Relaxed structures from a DFT study of an adlayer of atomic N on Si-terminated NiSi2(111)

They can include metastable forms and reference structures, such as a clean host or a free molecule. Learned potentials proposed many of the starting structures, and made any amorphous part.

A slab (NNi36Si72), relaxed in rev-vdW-DF2 with the first 54 atoms held:
109
Lattice="11.5344 0 0 -5.7672 9.9891 0 0 0 25" pbc="T T F"
Si 0 2.22 6
Si 3.845 2.22 6
Si 7.69 2.22 6
Si -1.922 5.55 6
Si 1.922 5.55 6
Si 5.767 5.55 6
Si -3.845 8.879 6
Si 0 8.879 6
Si 3.845 8.879 6
Ni 1.922 1.11 6.785
Ni 5.767 1.11 6.785
Ni 9.612 1.11 6.785
Ni 0 4.44 6.785
Ni 3.845 4.44 6.785
Ni 7.69 4.44 6.785
Ni -1.922 7.769 6.785
Ni 1.922 7.769 6.785
Ni 5.767 7.769 6.785
Si 0 0 7.57
Si 3.845 0 7.57
Si 7.69 0 7.57
Si -1.922 3.33 7.57
Si 1.922 3.33 7.57
Si 5.767 3.33 7.57
Si -3.845 6.659 7.57
Si 0 6.659 7.57
Si 3.845 6.659 7.57
Si 1.922 1.11 9.139
Si 5.767 1.11 9.139
Si 9.612 1.11 9.139
Si 0 4.44 9.139
Si 3.845 4.44 9.139
Si 7.69 4.44 9.139
Si -1.922 7.769 9.139
Si 1.922 7.769 9.139
Si 5.767 7.769 9.139
Ni 0 0 9.924
Ni 3.845 0 9.924
Ni 7.69 0 9.924
Ni -1.922 3.33 9.924
Ni 1.922 3.33 9.924
Ni 5.767 3.33 9.924
Ni -3.845 6.659 9.924
Ni 0 6.659 9.924
Ni 3.845 6.659 9.924
Si 0 2.22 10.709
Si 3.845 2.22 10.709
Si 7.69 2.22 10.709
Si -1.922 5.55 10.709
Si 1.922 5.55 10.709
Si 5.767 5.55 10.709
Si -3.845 8.879 10.709
Si 0 8.879 10.709
Si 3.845 8.879 10.709
Si -1.909 3.319 12.275
Si 1.96 3.317 12.259
Si 5.791 3.332 12.279
Si -3.81 6.646 12.274
Si 0.029 6.638 12.277
Si 3.888 6.627 12.28
Si -5.739 9.958 12.274
Si -1.895 9.973 12.278
Si 1.94 9.965 12.281
Ni 0.042 2.21 13.006
Ni 7.694 2.208 13.043
Ni 3.872 8.835 13.042
Ni 3.871 2.208 13.069
Ni -1.893 5.534 13.06
Ni 1.957 5.522 13.069
Ni 5.83 5.548 13.121
Ni -3.811 8.86 13.058
Ni 0.019 8.852 13.067
Si 9.631 1.084 13.763
Si 1.942 1.089 13.868
Si 5.794 1.092 13.864
Si 0.027 4.412 13.867
Si 3.891 4.429 13.877
Si 7.747 4.402 13.941
Si -1.908 7.739 13.882
Si 1.958 7.744 13.864
Si 5.8 7.779 13.935
Si 0.021 2.176 15.332
Si 7.7 2.203 15.448
Si 0.043 8.844 15.44
Si 3.892 8.809 15.45
Si 3.85 2.202 15.457
Si -1.873 5.521 15.456
Si 1.963 5.476 15.455
Si 5.851 5.533 15.524
Si -3.799 8.849 15.461
Ni 9.565 1.026 15.967
Ni 1.908 1.088 16.18
Ni 5.759 1.086 16.16
Ni 0.026 4.353 16.176
Ni 3.912 4.416 16.18
Ni -1.862 7.746 16.173
Ni 1.951 7.686 16.158
Ni 7.793 4.382 16.272
Ni 5.822 7.782 16.262
Si 1.962 3.296 16.932
Si 5.825 3.295 16.925
Si -3.777 6.638 16.944
Si 0.029 6.583 16.883
Si 3.892 6.639 16.921
Si 1.898 9.918 16.868
Si -1.927 9.968 16.884
Si -0.102 0.328 17.227
Si -1.668 3.026 17.202
N 10.248 1.452 17.901

A slab (NNi36Si72), relaxed in rev-vdW-DF2 with the first 54 atoms held:
109
Lattice="11.5344 0 0 -5.7672 9.9891 0 0 0 25" pbc="T T F"
Si 0 2.22 6
Si 3.845 2.22 6
Si 7.69 2.22 6
Si -1.922 5.55 6
Si 1.922 5.55 6
Si 5.767 5.55 6
Si -3.845 8.879 6
Si 0 8.879 6
Si 3.845 8.879 6
Ni 1.922 1.11 6.785
Ni 5.767 1.11 6.785
Ni 9.612 1.11 6.785
Ni 0 4.44 6.785
Ni 3.845 4.44 6.785
Ni 7.69 4.44 6.785
Ni -1.922 7.769 6.785
Ni 1.922 7.769 6.785
Ni 5.767 7.769 6.785
Si 0 0 7.57
Si 3.845 0 7.57
Si 7.69 0 7.57
Si -1.922 3.33 7.57
Si 1.922 3.33 7.57
Si 5.767 3.33 7.57
Si -3.845 6.659 7.57
Si 0 6.659 7.57
Si 3.845 6.659 7.57
Si 1.922 1.11 9.139
Si 5.767 1.11 9.139
Si 9.612 1.11 9.139
Si 0 4.44 9.139
Si 3.845 4.44 9.139
Si 7.69 4.44 9.139
Si -1.922 7.769 9.139
Si 1.922 7.769 9.139
Si 5.767 7.769 9.139
Ni 0 0 9.924
Ni 3.845 0 9.924
Ni 7.69 0 9.924
Ni -1.922 3.33 9.924
Ni 1.922 3.33 9.924
Ni 5.767 3.33 9.924
Ni -3.845 6.659 9.924
Ni 0 6.659 9.924
Ni 3.845 6.659 9.924
Si 0 2.22 10.709
Si 3.845 2.22 10.709
Si 7.69 2.22 10.709
Si -1.922 5.55 10.709
Si 1.922 5.55 10.709
Si 5.767 5.55 10.709
Si -3.845 8.879 10.709
Si 0 8.879 10.709
Si 3.845 8.879 10.709
Si 1.973 3.3 12.272
Si 5.796 3.308 12.284
Si 9.618 3.302 12.27
Si -3.845 6.66 12.273
Si 0.027 6.668 12.27
Si 3.899 6.659 12.274
Si -5.74 9.942 12.274
Si -1.889 9.975 12.284
Si 1.95 9.973 12.282
Ni 0.028 2.15 13.006
Ni -1.943 5.561 13.006
Ni 1.997 5.56 13.006
Ni 3.884 2.197 13.072
Ni 7.713 2.196 13.074
Ni 5.796 5.519 13.106
Ni -3.804 8.869 13.106
Ni 0.032 8.87 13.074
Ni 3.865 8.867 13.108
Si 0.026 4.424 13.559
Si 1.956 1.105 13.91
Si 5.799 1.091 13.902
Si 9.644 1.103 13.914
Si 3.865 4.413 13.91
Si 7.73 4.414 13.912
Si -1.88 7.748 13.912
Si 1.944 7.745 13.914
Si 5.797 7.752 13.897
Si 0.047 2.15 15.377
Si -1.911 5.543 15.377
Si 2.006 5.543 15.377
Si 3.886 2.196 15.486
Si 7.746 2.196 15.482
Si 5.814 5.513 15.508
Si 0.049 8.842 15.482
Si -3.79 8.857 15.508
Si 3.882 8.858 15.508
Ni 0.045 4.413 15.686
Ni 1.952 1.118 16.238
Ni 5.816 1.082 16.18
Ni 9.681 1.119 16.242
Ni 3.852 4.41 16.238
Ni 7.777 4.41 16.237
Ni -1.853 7.709 16.237
Ni 1.949 7.705 16.242
Ni 5.814 7.742 16.198
Si 5.811 3.302 16.927
Si -1.876 9.964 16.927
Si 1.967 9.963 16.927
Si -3.793 6.629 16.951
Si 3.883 6.627 16.953
Si -5.72 9.972 16.953
Si -1.578 3.477 17.087
Si 1.667 3.477 17.083
Si 0.045 6.288 17.087
N 0.04 4.417 17.695

A slab (NNi36Si72), relaxed in rev-vdW-DF2 with the first 54 atoms held:
109
Lattice="11.5344 0 0 -5.7672 9.9891 0 0 0 25" pbc="T T F"
Si 0 2.22 6
Si 3.845 2.22 6
Si 7.69 2.22 6
Si -1.922 5.55 6
Si 1.922 5.55 6
Si 5.767 5.55 6
Si -3.845 8.879 6
Si 0 8.879 6
Si 3.845 8.879 6
Ni 1.922 1.11 6.785
Ni 5.767 1.11 6.785
Ni 9.612 1.11 6.785
Ni 0 4.44 6.785
Ni 3.845 4.44 6.785
Ni 7.69 4.44 6.785
Ni -1.922 7.769 6.785
Ni 1.922 7.769 6.785
Ni 5.767 7.769 6.785
Si 0 0 7.57
Si 3.845 0 7.57
Si 7.69 0 7.57
Si -1.922 3.33 7.57
Si 1.922 3.33 7.57
Si 5.767 3.33 7.57
Si -3.845 6.659 7.57
Si 0 6.659 7.57
Si 3.845 6.659 7.57
Si 1.922 1.11 9.139
Si 5.767 1.11 9.139
Si 9.612 1.11 9.139
Si 0 4.44 9.139
Si 3.845 4.44 9.139
Si 7.69 4.44 9.139
Si -1.922 7.769 9.139
Si 1.922 7.769 9.139
Si 5.767 7.769 9.139
Ni 0 0 9.924
Ni 3.845 0 9.924
Ni 7.69 0 9.924
Ni -1.922 3.33 9.924
Ni 1.922 3.33 9.924
Ni 5.767 3.33 9.924
Ni -3.845 6.659 9.924
Ni 0 6.659 9.924
Ni 3.845 6.659 9.924
Si 0 2.22 10.709
Si 3.845 2.22 10.709
Si 7.69 2.22 10.709
Si -1.922 5.55 10.709
Si 1.922 5.55 10.709
Si 5.767 5.55 10.709
Si -3.845 8.879 10.709
Si 0 8.879 10.709
Si 3.845 8.879 10.709
Si -1.899 3.304 12.273
Si 1.938 3.298 12.264
Si 5.793 3.305 12.27
Si -3.821 6.625 12.272
Si 0.026 6.629 12.271
Si 3.873 6.635 12.285
Si -5.749 9.96 12.278
Si -1.903 9.955 12.263
Si 1.958 9.961 12.284
Ni 3.858 2.181 13.04
Ni -3.819 8.839 13.05
Ni 0.02 2.192 13.053
Ni 7.717 2.196 13.065
Ni -1.894 5.519 13.069
Ni 1.946 5.505 13.059
Ni 5.798 5.517 13.071
Ni 3.875 8.847 13.108
Ni 0.019 8.856 13.053
Si 5.788 1.086 13.834
Si 3.872 4.398 13.837
Si 1.927 7.721 13.846
Si 1.934 1.07 13.858
Si 9.639 1.086 13.872
Si 0.029 4.393 13.867
Si 7.723 4.412 13.864
Si -1.892 7.739 13.852
Si 5.797 7.733 13.875
Si 3.86 2.17 15.416
Si 7.713 2.186 15.445
Si 1.961 5.506 15.44
Si -3.782 8.811 15.422
Si 0.04 8.834 15.429
Si 0.037 2.193 15.466
Si -1.884 5.502 15.45
Si 5.797 5.5 15.452
Si 3.803 8.804 15.502
Ni 5.774 1.077 16.127
Ni 3.872 4.363 16.134
Ni 1.953 1.047 16.155
Ni 9.597 1.114 16.159
Ni 0.046 4.424 16.157
Ni 7.724 4.405 16.172
Ni -1.866 7.718 16.155
Ni 1.951 7.725 16.177
Ni 5.819 7.668 16.182
N 4.83 9.426 16.779
Si -1.869 3.294 16.922
Si 1.95 3.265 16.896
Si 5.793 3.282 16.868
Si 3.849 6.532 16.913
Si -3.787 6.636 16.939
Si 0.032 6.614 16.887
Si -1.871 9.942 16.861
Si 1.872 9.97 16.899
Si -5.22 9.772 17.532

A slab (N4Ni36Si72), relaxed in rev-vdW-DF2 with the first 54 atoms held:
112
Lattice="11.5344 0 0 -5.7672 9.9891 0 0 0 25" pbc="T T F"
Si 0 2.22 6
Si 3.845 2.22 6
Si 7.69 2.22 6
Si -1.922 5.55 6
Si 1.922 5.55 6
Si 5.767 5.55 6
Si -3.845 8.879 6
Si 0 8.879 6
Si 3.845 8.879 6
Ni 1.922 1.11 6.785
Ni 5.767 1.11 6.785
Ni 9.612 1.11 6.785
Ni 0 4.44 6.785
Ni 3.845 4.44 6.785
Ni 7.69 4.44 6.785
Ni -1.922 7.769 6.785
Ni 1.922 7.769 6.785
Ni 5.767 7.769 6.785
Si 0 0 7.57
Si 3.845 0 7.57
Si 7.69 0 7.57
Si -1.922 3.33 7.57
Si 1.922 3.33 7.57
Si 5.767 3.33 7.57
Si -3.845 6.659 7.57
Si 0 6.659 7.57
Si 3.845 6.659 7.57
Si 1.922 1.11 9.139
Si 5.767 1.11 9.139
Si 9.612 1.11 9.139
Si 0 4.44 9.139
Si 3.845 4.44 9.139
Si 7.69 4.44 9.139
Si -1.922 7.769 9.139
Si 1.922 7.769 9.139
Si 5.767 7.769 9.139
Ni 0 0 9.924
Ni 3.845 0 9.924
Ni 7.69 0 9.924
Ni -1.922 3.33 9.924
Ni 1.922 3.33 9.924
Ni 5.767 3.33 9.924
Ni -3.845 6.659 9.924
Ni 0 6.659 9.924
Ni 3.845 6.659 9.924
Si 0 2.22 10.709
Si 3.845 2.22 10.709
Si 7.69 2.22 10.709
Si -1.922 5.55 10.709
Si 1.922 5.55 10.709
Si 5.767 5.55 10.709
Si -3.845 8.879 10.709
Si 0 8.879 10.709
Si 3.845 8.879 10.709
Si 0.018 0.003 12.31
Si 3.837 0.001 12.286
Si -1.892 3.299 12.283
Si 1.933 3.271 12.307
Si 5.781 3.339 12.277
Si 0.006 6.631 12.278
Si -3.831 6.677 12.29
Si 3.874 6.657 12.281
Si 1.942 9.987 12.271
Ni 7.7 2.216 13.046
Ni -1.906 5.514 13.04
Ni 1.941 5.511 13.043
Ni -3.845 8.894 13.013
Ni 0.009 8.861 12.969
Ni 3.847 8.859 13.043
Ni 0.018 2.2 13.13
Ni 3.875 2.215 13.063
Ni 5.789 5.571 13.073
Si -1.961 7.787 13.842
Si 1.908 7.756 13.838
Si 5.787 1.082 13.886
Si 9.621 1.101 13.928
Si 0.022 4.409 13.923
Si 3.876 4.444 13.864
Si 7.698 4.432 13.857
Si 1.946 1.047 14.036
Si 5.822 7.858 14.009
Si -0.036 8.866 15.272
Si 7.696 2.245 15.431
Si 3.929 2.312 15.446
Si -1.897 5.511 15.387
Si 1.967 5.575 15.408
Si 3.826 8.907 15.412
Si 5.796 5.69 15.451
Si 0.061 2.174 15.618
Ni -1.914 7.671 16.04
Ni 1.847 7.78 16.145
Ni 5.831 1.128 16.16
Ni 9.567 1.175 16.198
Ni 0.032 4.529 16.242
Ni 7.704 4.463 16.155
Ni 3.918 4.569 16.163
Ni 2.114 1.298 16.33
Ni 5.703 7.877 16.381
Si -3.811 8.999 16.486
Si 5.784 3.384 16.858
Si 7.667 6.599 16.948
Si -1.896 3.417 16.95
Si 1.985 3.49 16.952
Si 3.763 6.755 16.96
Si 0.021 6.709 17.088
Si 1.694 9.632 17.454
N -2.843 9.922 17.593
Si -1.261 9.283 17.799
Si 4.844 9.834 17.864
N 5.928 0.209 18.004
N 8.954 0.249 18.022
N -1.144 7.585 18.012

A slab (N4Ni36Si72), relaxed in rev-vdW-DF2 with the first 54 atoms held:
112
Lattice="11.5344 0 0 -5.7672 9.9891 0 0 0 25" pbc="T T F"
Si 0 2.22 6
Si 3.845 2.22 6
Si 7.69 2.22 6
Si -1.922 5.55 6
Si 1.922 5.55 6
Si 5.767 5.55 6
Si -3.845 8.879 6
Si 0 8.879 6
Si 3.845 8.879 6
Ni 1.922 1.11 6.785
Ni 5.767 1.11 6.785
Ni 9.612 1.11 6.785
Ni 0 4.44 6.785
Ni 3.845 4.44 6.785
Ni 7.69 4.44 6.785
Ni -1.922 7.769 6.785
Ni 1.922 7.769 6.785
Ni 5.767 7.769 6.785
Si 0 0 7.57
Si 3.845 0 7.57
Si 7.69 0 7.57
Si -1.922 3.33 7.57
Si 1.922 3.33 7.57
Si 5.767 3.33 7.57
Si -3.845 6.659 7.57
Si 0 6.659 7.57
Si 3.845 6.659 7.57
Si 1.922 1.11 9.139
Si 5.767 1.11 9.139
Si 9.612 1.11 9.139
Si 0 4.44 9.139
Si 3.845 4.44 9.139
Si 7.69 4.44 9.139
Si -1.922 7.769 9.139
Si 1.922 7.769 9.139
Si 5.767 7.769 9.139
Ni 0 0 9.924
Ni 3.845 0 9.924
Ni 7.69 0 9.924
Ni -1.922 3.33 9.924
Ni 1.922 3.33 9.924
Ni 5.767 3.33 9.924
Ni -3.845 6.659 9.924
Ni 0 6.659 9.924
Ni 3.845 6.659 9.924
Si 0 2.22 10.709
Si 3.845 2.22 10.709
Si 7.69 2.22 10.709
Si -1.922 5.55 10.709
Si 1.922 5.55 10.709
Si 5.767 5.55 10.709
Si -3.845 8.879 10.709
Si 0 8.879 10.709
Si 3.845 8.879 10.709
Si 0.041 0.003 12.3
Si -1.896 3.293 12.281
Si 1.906 3.301 12.304
Si 5.775 3.335 12.282
Si -0.016 6.625 12.288
Si -3.803 6.655 12.298
Si 3.89 6.671 12.3
Si -1.926 9.974 12.272
Si 1.953 9.973 12.268
Ni 3.832 2.208 13
Ni 7.697 2.2 13.039
Ni 1.934 5.55 13.024
Ni -3.82 8.88 13.012
Ni 0.021 8.858 12.974
Ni 0.012 2.203 13.146
Ni -1.905 5.478 13.104
Ni 5.813 5.561 13.059
Ni 3.88 8.89 13.064
Si 5.748 1.097 13.818
Si 3.857 4.446 13.788
Si 1.94 7.767 13.841
Si 9.607 1.111 13.948
Si 7.68 4.397 13.934
Si -1.952 7.762 13.873
Si 1.936 1.029 14.034
Si 0.053 4.426 13.976
Si 5.863 7.813 13.959
Si 3.796 2.278 15.341
Si 0.001 8.859 15.267
Si 7.684 2.137 15.42
Si 1.909 5.559 15.443
Si 3.947 8.856 15.435
Si -1.96 5.406 15.502
Si 5.845 5.633 15.452
Si -0.011 2.22 15.568
Ni 3.877 4.644 16.002
Ni 5.683 1.168 16.056
Ni -1.813 7.593 16.078
Ni 1.916 7.818 16.143
Ni 9.509 1.042 16.279
Ni 7.593 4.278 16.285
Ni 0.014 4.474 16.326
Ni 5.892 7.824 16.308
Ni 1.94 1.257 16.399
Si -3.628 8.907 16.601
Si 3.848 6.801 16.898
Si 11.437 0.077 17.036
Si 9.602 3.284 17.036
Si 7.716 6.459 17.037
Si 5.493 3.291 17.085
Si 1.709 9.942 17.065
Si 0.131 6.692 17.155
Si 2.429 3.351 17.302
N -2.751 9.932 17.669
Si -1.131 9.378 17.803
N 6.02 0.383 17.942
N 4.028 3.765 17.907
N -0.964 7.689 18.023

A slab (N6Ni36Si72), relaxed in rev-vdW-DF2 with the first 54 atoms held:
114
Lattice="11.5344 0 0 -5.7672 9.9891 0 0 0 25" pbc="T T F"
Si 0 2.22 6
Si 3.845 2.22 6
Si 7.69 2.22 6
Si -1.922 5.55 6
Si 1.922 5.55 6
Si 5.767 5.55 6
Si -3.845 8.879 6
Si 0 8.879 6
Si 3.845 8.879 6
Ni 1.922 1.11 6.785
Ni 5.767 1.11 6.785
Ni 9.612 1.11 6.785
Ni 0 4.44 6.785
Ni 3.845 4.44 6.785
Ni 7.69 4.44 6.785
Ni -1.922 7.769 6.785
Ni 1.922 7.769 6.785
Ni 5.767 7.769 6.785
Si 0 0 7.57
Si 3.845 0 7.57
Si 7.69 0 7.57
Si -1.922 3.33 7.57
Si 1.922 3.33 7.57
Si 5.767 3.33 7.57
Si -3.845 6.659 7.57
Si 0 6.659 7.57
Si 3.845 6.659 7.57
Si 1.922 1.11 9.139
Si 5.767 1.11 9.139
Si 9.612 1.11 9.139
Si 0 4.44 9.139
Si 3.845 4.44 9.139
Si 7.69 4.44 9.139
Si -1.922 7.769 9.139
Si 1.922 7.769 9.139
Si 5.767 7.769 9.139
Ni 0 0 9.924
Ni 3.845 0 9.924
Ni 7.69 0 9.924
Ni -1.922 3.33 9.924
Ni 1.922 3.33 9.924
Ni 5.767 3.33 9.924
Ni -3.845 6.659 9.924
Ni 0 6.659 9.924
Ni 3.845 6.659 9.924
Si 0 2.22 10.709
Si 3.845 2.22 10.709
Si 7.69 2.22 10.709
Si -1.922 5.55 10.709
Si 1.922 5.55 10.709
Si 5.767 5.55 10.709
Si -3.845 8.879 10.709
Si 0 8.879 10.709
Si 3.845 8.879 10.709
Si 0.031 0.005 12.299
Si 1.945 3.252 12.298
Si 5.791 3.335 12.273
Si 9.615 3.32 12.29
Si -0.011 6.632 12.282
Si -3.833 6.693 12.295
Si 3.893 6.664 12.272
Si -1.919 9.987 12.3
Si 1.935 9.982 12.278
Ni 1.962 5.49 12.978
Ni -3.832 8.9 13.045
Ni 0 8.85 12.987
Ni 3.879 8.873 13.033
Ni -0.006 2.21 13.091
Ni 3.907 2.213 13.071
Ni 7.69 2.196 13.071
Ni -1.928 5.549 13.051
Ni 5.788 5.564 13.063
Si 1.926 7.743 13.734
Si 9.614 1.099 13.942
Si 0.003 4.439 13.862
Si 3.875 4.439 13.912
Si 7.69 4.431 13.86
Si 5.775 1.049 13.975
Si 1.953 1.071 14.006
Si -1.97 7.809 13.983
Si 5.846 7.851 14.045
Si 1.914 5.542 15.283
Si -0.023 8.852 15.342
Si -1.962 5.587 15.424
Si 5.76 5.668 15.428
Si 3.866 8.905 15.39
Si -0.111 2.225 15.54
Si 7.622 2.245 15.47
Si 3.947 2.264 15.469
Ni 1.919 7.745 15.93
Ni -0.056 4.513 16.11
Ni 7.617 4.473 16.135
Ni 9.505 1.165 16.237
Ni 1.912 1.612 16.211
Ni 5.801 1.125 16.295
Ni 3.849 4.638 16.251
Ni -1.948 7.68 16.269
Ni 5.701 7.888 16.457
Si -3.893 9.372 16.71
Si 5.718 3.417 16.919
Si 9.525 3.442 16.891
Si 7.591 6.64 16.882
Si 3.739 6.787 17.106
Si 1.967 3.706 17.216
Si 1.902 9.247 17.712
N -2.52 9.251 17.666
Si 4.982 9.813 17.774
Si 0.71 6.442 17.884
N 9.078 0.139 17.983
N 0.842 4.766 17.987
N 2.179 7.451 17.983
Si -0.923 8.898 18.02
N 0.381 9.968 18.028
N -0.713 7.247 18.232

A slab (N6Ni36Si72), relaxed in rev-vdW-DF2 with the first 54 atoms held:
114
Lattice="11.5344 0 0 -5.7672 9.9891 0 0 0 25" pbc="T T F"
Si 0 2.22 6
Si 3.845 2.22 6
Si 7.69 2.22 6
Si -1.922 5.55 6
Si 1.922 5.55 6
Si 5.767 5.55 6
Si -3.845 8.879 6
Si 0 8.879 6
Si 3.845 8.879 6
Ni 1.922 1.11 6.785
Ni 5.767 1.11 6.785
Ni 9.612 1.11 6.785
Ni 0 4.44 6.785
Ni 3.845 4.44 6.785
Ni 7.69 4.44 6.785
Ni -1.922 7.769 6.785
Ni 1.922 7.769 6.785
Ni 5.767 7.769 6.785
Si 0 0 7.57
Si 3.845 0 7.57
Si 7.69 0 7.57
Si -1.922 3.33 7.57
Si 1.922 3.33 7.57
Si 5.767 3.33 7.57
Si -3.845 6.659 7.57
Si 0 6.659 7.57
Si 3.845 6.659 7.57
Si 1.922 1.11 9.139
Si 5.767 1.11 9.139
Si 9.612 1.11 9.139
Si 0 4.44 9.139
Si 3.845 4.44 9.139
Si 7.69 4.44 9.139
Si -1.922 7.769 9.139
Si 1.922 7.769 9.139
Si 5.767 7.769 9.139
Ni 0 0 9.924
Ni 3.845 0 9.924
Ni 7.69 0 9.924
Ni -1.922 3.33 9.924
Ni 1.922 3.33 9.924
Ni 5.767 3.33 9.924
Ni -3.845 6.659 9.924
Ni 0 6.659 9.924
Ni 3.845 6.659 9.924
Si 0 2.22 10.709
Si 3.845 2.22 10.709
Si 7.69 2.22 10.709
Si -1.922 5.55 10.709
Si 1.922 5.55 10.709
Si 5.767 5.55 10.709
Si -3.845 8.879 10.709
Si 0 8.879 10.709
Si 3.845 8.879 10.709
Si 0.009 0.003 12.297
Si 7.718 0.014 12.276
Si -1.887 3.313 12.291
Si 1.924 3.268 12.309
Si 5.781 3.329 12.291
Si -3.829 6.685 12.295
Si -0.003 6.667 12.271
Si 3.867 6.673 12.279
Si -1.943 9.977 12.293
Ni -1.893 5.532 13.026
Ni 1.906 5.526 12.995
Ni 5.777 5.574 13.017
Ni 0.021 8.897 12.989
Ni 0.013 2.2 13.138
Ni 3.856 2.188 13.056
Ni 7.711 2.234 13.059
Ni -3.872 8.898 13.06
Ni 3.848 8.87 13.051
Si 3.858 4.43 13.767
Si 5.792 1.114 13.928
Si 0.007 4.42 13.944
Si 7.705 4.477 13.863
Si -1.966 7.804 13.861
Si 1.917 7.751 13.863
Si 9.626 1.096 13.978
Si 5.805 7.835 14.086
Si 1.925 1.025 14.155
Si 1.997 5.535 15.316
Si 0.038 8.893 15.294
Si 7.723 2.271 15.441
Si -1.844 5.582 15.41
Si 5.827 5.658 15.376
Si 3.846 8.868 15.436
Si 3.871 2.194 15.455
Si 0.072 2.177 15.602
Ni 3.989 4.428 15.963
Ni -1.808 7.739 16.044
Ni 7.815 4.53 16.127
Ni 5.876 1.147 16.217
Ni 1.878 7.711 16.187
Ni 9.586 1.193 16.27
Ni 0.105 4.525 16.277
Ni 2.051 1.343 16.521
Si -3.769 8.933 16.601
Ni 5.542 7.631 16.666
Si -1.807 3.438 16.914
Si 5.841 3.393 16.87
Si 0.027 6.693 17.129
Si 2.098 3.699 17.236
Si 3.578 6.436 17.258
Si 1.698 9.584 17.492
N -2.846 9.922 17.69
Si 6.942 6.045 17.826
Si 4.816 9.66 17.812
N 3.277 4.828 17.875
Si -1.26 9.291 17.878
N 5.947 0.196 18.049
N 8.969 0.207 18.035
N 6.747 4.346 17.979
N -1.167 7.586 18.003

A slab (N6Ni36Si72), relaxed in rev-vdW-DF2 with the first 54 atoms held:
114
Lattice="11.5344 0 0 -5.7672 9.9891 0 0 0 25" pbc="T T F"
Si 0 2.22 6
Si 3.845 2.22 6
Si 7.69 2.22 6
Si -1.922 5.55 6
Si 1.922 5.55 6
Si 5.767 5.55 6
Si -3.845 8.879 6
Si 0 8.879 6
Si 3.845 8.879 6
Ni 1.922 1.11 6.785
Ni 5.767 1.11 6.785
Ni 9.612 1.11 6.785
Ni 0 4.44 6.785
Ni 3.845 4.44 6.785
Ni 7.69 4.44 6.785
Ni -1.922 7.769 6.785
Ni 1.922 7.769 6.785
Ni 5.767 7.769 6.785
Si 0 0 7.57
Si 3.845 0 7.57
Si 7.69 0 7.57
Si -1.922 3.33 7.57
Si 1.922 3.33 7.57
Si 5.767 3.33 7.57
Si -3.845 6.659 7.57
Si 0 6.659 7.57
Si 3.845 6.659 7.57
Si 1.922 1.11 9.139
Si 5.767 1.11 9.139
Si 9.612 1.11 9.139
Si 0 4.44 9.139
Si 3.845 4.44 9.139
Si 7.69 4.44 9.139
Si -1.922 7.769 9.139
Si 1.922 7.769 9.139
Si 5.767 7.769 9.139
Ni 0 0 9.924
Ni 3.845 0 9.924
Ni 7.69 0 9.924
Ni -1.922 3.33 9.924
Ni 1.922 3.33 9.924
Ni 5.767 3.33 9.924
Ni -3.845 6.659 9.924
Ni 0 6.659 9.924
Ni 3.845 6.659 9.924
Si 0 2.22 10.709
Si 3.845 2.22 10.709
Si 7.69 2.22 10.709
Si -1.922 5.55 10.709
Si 1.922 5.55 10.709
Si 5.767 5.55 10.709
Si -3.845 8.879 10.709
Si 0 8.879 10.709
Si 3.845 8.879 10.709
Si 0.016 0.003 12.302
Si 1.933 3.27 12.31
Si 9.619 3.308 12.284
Si 5.772 3.354 12.279
Si -0.005 6.603 12.289
Si -3.837 6.697 12.297
Si 3.865 6.653 12.294
Si -1.905 9.978 12.278
Si 1.938 9.978 12.271
Ni 3.874 2.2 13.047
Ni 7.677 2.221 13.026
Ni 1.931 5.501 13.041
Ni 0.034 8.818 12.984
Ni -3.828 8.938 13.026
Ni 3.844 8.863 13.024
Ni 0.002 2.203 13.094
Ni -1.94 5.502 13.059
Ni 5.794 5.582 13.069
Si -1.975 7.775 13.846
Si 5.77 1.071 13.866
Si 9.579 1.112 13.902
Si 0.005 4.432 13.948
Si 3.863 4.415 13.87
Si 7.66 4.417 13.947
Si 1.956 7.715 13.897
Si 5.821 7.892 13.988
Si 1.966 1.095 14.098
Si -0.012 8.772 15.265
Si 7.552 2.278 15.428
Si -2.01 5.516 15.426
Si 5.781 5.741 15.424
Si 3.808 8.999 15.387
Si 0.01 2.216 15.469
Si 3.984 2.271 15.459
Si 1.981 5.537 15.466
Ni 5.843 0.943 16.1
Ni 9.515 1.263 16.148
Ni 3.933 4.469 16.102
Ni -1.955 7.668 16.057
Ni -0.008 4.655 16.236
Ni 1.937 7.79 16.219
Ni 7.607 4.485 16.304
Ni 2.031 1.423 16.44
Ni 5.675 7.961 16.35
Si -3.817 9.049 16.5
Si -1.947 3.398 17.017
Si 0.048 6.827 17.049
Si 7.595 6.628 17.073
Si 3.856 6.695 17.072
Si 1.763 9.654 17.509
N -2.813 9.983 17.567
Si 0.978 3.097 17.808
Si -1.226 9.366 17.801
Si 4.885 9.901 17.783
Si 5.532 4.136 17.916
N 5.979 0.282 17.994
N 9.01 0.354 18.022
N -0.588 3.76 18.035
N 4.26 5.268 17.982
N -1.121 7.67 17.998
